Relaxed crystal structures

YbGa2 (P63/mmc), relaxed in PBE:
{"group": "P6_3/mmc", "cell": {"a": 4.472, "c": 7.179}, "sites": [["Yb", "2b", 0, 0, 0.25], ["Ga", "4f", "1/3", "2/3", 0.039]]}

LuCu2 (P6/mmm), relaxed in PBE:
{"group": "P6/mmm", "cell": {"a": 4.23, "c": 3.394}, "sites": [["Lu", "1a", 0, 0, 0], ["Cu", "2d", "1/3", "2/3", 0.5]]}

ScZn2 (P6/mmm), relaxed in PBE:
{"group": "P6/mmm", "cell": {"a": 4.36, "c": 3.193}, "sites": [["Sc", "1a", 0, 0, 0], ["Zn", "2d", "1/3", "2/3", 0.5]]}
